Relaxed structures: I4mm Pb2ZrTiO6(110) [perovskite (100)] on Fm-3m PbS(100)

1 cell of Pb2ZrTiO6(110) on 2 of PbS(100), with [1-1-1] along [001]; the film is strained by +4.6% and +1.4% in the plane and −1.9% along its normal. The learned potential PET-MAD placed the film on the substrate, for up to three pairs of terminations. DFT then relaxed up to 6 Å on each side of the interface, with the rest of the substrate held and the rest of the film rigid, and the same atoms of each slab alone.

The interface (30 O, 26 Pb, 16 S, 5 Ti and 5 Zr atoms), relaxed in r2SCAN+rVV10:
82
Lattice="4.2033 4.2033 0 -4.2033 4.2033 0 0 0 56" pbc="T T F"
Pb -2.097 2.104 7.546
Pb -2.097 6.307 7.546
S 0.006 0.008 7.593
S 0.006 4.211 7.593
S -2.096 2.099 10.324
S -2.096 6.302 10.324
Pb -4.201 4.201 10.368
Pb 0.003 4.201 10.368
S 0 0 13.477
Pb -2.102 2.102 13.477
Pb 2.102 2.102 13.477
S 0 4.203 13.477
Pb 0 0 16.449
S -2.102 2.102 16.449
S 2.102 2.102 16.449
Pb 0 4.203 16.449
S 0 0 19.421
Pb -2.102 2.102 19.421
Pb 2.102 2.102 19.421
S 0 4.203 19.421
Pb 0 0 22.393
S -2.102 2.102 22.393
S 2.102 2.102 22.393
Pb 0 4.203 22.393
Pb -2.095 2.103 25.316
S -4.191 4.203 25.414
Pb -2.089 6.312 25.365
S -0.014 4.178 25.478
S -2.137 6.245 28.244
S 2.017 6.198 28.153
Pb 0.03 4.219 28.415
Pb -4.087 4.306 28.613
O -0.048 1.909 30.724
O -2.272 4.131 30.719
Zr -2.043 2.145 30.762
O 2.035 4.024 30.775
O -0.15 6.202 30.779
Ti -1.981 6.404 30.794
Pb -3.973 4.427 32.503
O -2.27 6.104 32.635
Pb 0.238 4.444 32.811
O 1.948 6.118 32.77
O -0.144 1.97 34.692
Ti -1.985 2.197 34.682
O -2.181 4.024 34.681
O 1.9 4.125 34.667
O -0.054 6.09 34.669
Zr -2.054 6.345 34.683
Pb 0.225 4.45 36.541
O 1.941 6.103 36.567
Pb 0.225 0.247 36.74
O -2.256 6.098 36.717
O -0.058 1.881 38.612
Zr -2.055 2.146 38.614
O 1.999 4.025 38.612
O -2.294 4.133 38.615
O -0.136 6.17 38.617
Ti -1.981 6.388 38.614
Pb 0.225 0.247 40.483
O -2.262 6.103 40.51
Pb 0.225 4.45 40.682
O 1.947 6.098 40.659
O -0.136 1.967 42.559
Ti -1.981 2.185 42.556
O -2.204 4.025 42.554
O 1.909 4.133 42.557
O -0.058 6.085 42.554
Zr -2.055 6.35 42.556
Pb 0.271 4.41 44.406
O 1.945 6.107 44.451
Pb 0.164 0.298 44.559
O -2.303 6.09 44.589
O -0.129 1.74 46.442
O 1.758 4.011 46.386
Zr -2.128 2.211 46.531
Ti -1.975 6.349 46.525
O -0.137 6.324 46.546
O -2.182 4.212 46.617
Pb 0.189 0.489 48.338
O 1.748 2.182 48.349
Pb 0.537 4.214 48.368
O 2.136 5.788 48.463

The strained slab of I4mm Pb2ZrTiO6(110) [perovskite (100)] alone (30 O, 10 Pb, 5 Ti and 5 Zr atoms), relaxed in r2SCAN+rVV10:
50
Lattice="4.2033 4.2033 0 -4.2033 4.2033 0 0 0 32" pbc="T T F"
O -0.026 1.937 7.118
O -2.22 4.122 7.125
Zr -2.015 2.135 7.207
O 2.064 4.01 7.172
O -0.156 6.224 7.189
Ti -2.002 6.376 7.287
Pb -4.029 4.322 8.677
O -2.231 6.138 9.047
O 1.993 6.15 9.141
Pb 0.228 4.432 9.196
O -0.135 1.997 11.134
Ti -1.963 2.205 11.108
O -2.149 4.023 11.111
O 1.908 4.127 11.067
O -0.05 6.087 11.064
Zr -2.054 6.342 11.11
Pb 0.231 4.451 12.953
O 1.947 6.103 12.979
O -2.25 6.098 13.129
Pb 0.23 0.247 13.152
O -0.053 1.882 15.024
Zr -2.049 2.147 15.026
O 2.005 4.025 15.024
O -2.288 4.134 15.027
O -0.13 6.171 15.029
Ti -1.975 6.389 15.026
Pb 0.231 0.248 16.895
O -2.256 6.103 16.922
Pb 0.23 4.451 17.095
O 1.953 6.098 17.071
O -0.13 1.967 18.972
Ti -1.975 2.186 18.968
O -2.198 4.025 18.966
O 1.915 4.134 18.97
O -0.053 6.085 18.966
Zr -2.049 6.35 18.968
Pb 0.277 4.411 20.819
O 1.951 6.107 20.863
Pb 0.17 0.298 20.971
O -2.297 6.091 21.002
O 1.763 4.012 22.799
O -0.124 1.74 22.854
Zr -2.122 2.211 22.943
Ti -1.97 6.35 22.937
O -2.176 4.212 23.029
O -0.132 6.324 22.958
Pb 0.195 0.489 24.75
O 1.753 2.182 24.762
Pb 0.543 4.215 24.78
O 2.141 5.788 24.875

The interface (30 O, 26 Pb, 16 S, 5 Ti and 5 Zr atoms), relaxed in r2SCAN+rVV10:
82
Lattice="4.2033 4.2033 0 -4.2033 4.2033 0 0 0 56" pbc="T T F"
S 0.006 0.008 7.433
Pb -2.097 2.104 7.387
S 0.006 4.211 7.433
Pb -2.097 6.307 7.387
S -2.096 2.099 10.164
Pb -4.201 4.201 10.208
Pb 0.003 4.201 10.208
S -2.096 6.302 10.164
S 0 0 13.317
Pb -2.102 2.102 13.317
Pb 2.102 2.102 13.317
S 0 4.203 13.317
Pb 0 0 16.289
S -2.102 2.102 16.289
S 2.102 2.102 16.289
Pb 0 4.203 16.289
S 0 0 19.261
Pb -2.102 2.102 19.261
Pb 2.102 2.102 19.261
S 0 4.203 19.261
Pb 0 0 22.234
S -2.102 2.102 22.234
S 2.102 2.102 22.234
Pb 0 4.203 22.234
Pb -2.096 2.143 25.211
Pb 2.123 2.137 25.223
S 0.013 0.054 25.306
S 0.005 4.232 25.259
S -2.083 2.243 28.096
S -1.992 6.404 28.086
Pb -0.001 0.019 28.211
Pb -0.04 4.187 28.287
O -0.548 3.963 30.823
Pb -2.2 2.293 31.049
O -0.069 7.828 30.962
Pb -1.825 6.24 31.082
O -0.17 1.764 32.813
O 2.012 3.865 32.775
Zr 0.015 3.99 32.816
Ti -0.037 8.326 32.817
O -2.37 3.846 32.948
O -0.289 5.995 32.924
O -0.288 8.021 34.746
Pb -1.864 6.265 34.771
Pb -1.991 2.201 34.924
O -0.283 3.853 34.885
O -0.305 1.867 36.779
O -2.272 3.818 36.776
O 1.854 3.904 36.781
Ti 0.008 4.122 36.777
O -0.214 5.962 36.776
Zr -0.065 8.287 36.778
Pb -1.989 2.184 38.647
O -0.273 3.837 38.673
Pb -1.989 6.387 38.846
O -0.267 8.035 38.823
O -0.214 1.759 40.718
O 1.931 3.818 40.718
O -2.349 3.904 40.723
Zr -0.065 4.084 40.72
O -0.305 6.071 40.721
Ti 0.008 8.326 40.72
Pb -1.989 6.388 42.589
O -0.272 8.04 42.616
Pb -1.989 2.184 42.788
O -0.267 3.832 42.765
O 1.847 3.935 44.616
Ti 0.023 4.149 44.635
O -0.159 5.963 44.619
Zr -0.072 8.273 44.64
O -0.323 1.855 44.677
O -2.272 3.817 44.664
Pb -1.983 2.156 46.536
O -0.239 3.888 46.601
O -0.234 8.083 46.698
Pb -2.063 6.273 47.091
Zr -0.041 4.09 48.534
Ti -0.006 8.321 48.458
O -0.145 1.754 48.576
O 1.952 3.896 48.613
O -2.364 3.974 48.579
O -0.228 6.077 48.619

The strained slab of I4mm Pb2ZrTiO6(110) [perovskite (100)] alone (30 O, 10 Pb, 5 Ti and 5 Zr atoms), relaxed in r2SCAN+rVV10:
50
Lattice="4.2033 4.2033 0 -4.2033 4.2033 0 0 0 32" pbc="T T F"
O -0.574 4.07 7.136
Pb -2.139 2.459 7.238
O 0.025 7.864 7.243
Pb -1.657 6.301 7.252
O -0.049 1.794 9.037
O 2.069 3.953 8.967
Zr 0.068 3.998 9.058
Ti -0.026 8.354 9.062
O -2.349 3.703 9.206
O -0.393 6.003 9.152
Pb -1.829 6.256 11.044
O -0.256 8.02 10.998
O -0.278 3.902 11.133
Pb -1.992 2.237 11.177
O -0.288 1.892 13.034
O -2.255 3.843 13.03
O 1.871 3.928 13.036
Ti 0.025 4.147 13.033
O -0.197 5.987 13.03
Zr -0.048 8.311 13.033
Pb -1.972 2.209 14.902
O -0.255 3.861 14.928
Pb -1.972 6.412 15.101
O -0.25 8.059 15.078
O -0.197 1.783 16.973
O 1.948 3.843 16.973
O -2.332 3.928 16.978
Zr -0.048 4.108 16.975
O -0.288 6.095 16.976
Ti 0.026 8.35 16.975
Pb -1.972 6.412 18.844
O -0.255 8.064 18.871
Pb -1.972 2.208 19.044
O -0.25 3.856 19.02
O -0.306 1.879 20.932
O -2.255 3.841 20.919
O 1.864 3.96 20.871
Ti 0.04 4.174 20.89
O -0.142 5.987 20.874
Zr -0.055 8.297 20.895
Pb -1.966 2.181 22.791
O -0.222 3.913 22.856
O -0.217 8.108 22.953
Pb -2.046 6.298 23.346
Ti 0.011 8.346 24.713
O -0.128 1.779 24.831
O -2.347 3.999 24.834
Zr -0.024 4.114 24.789
O 1.969 3.92 24.868
O -0.212 6.101 24.874
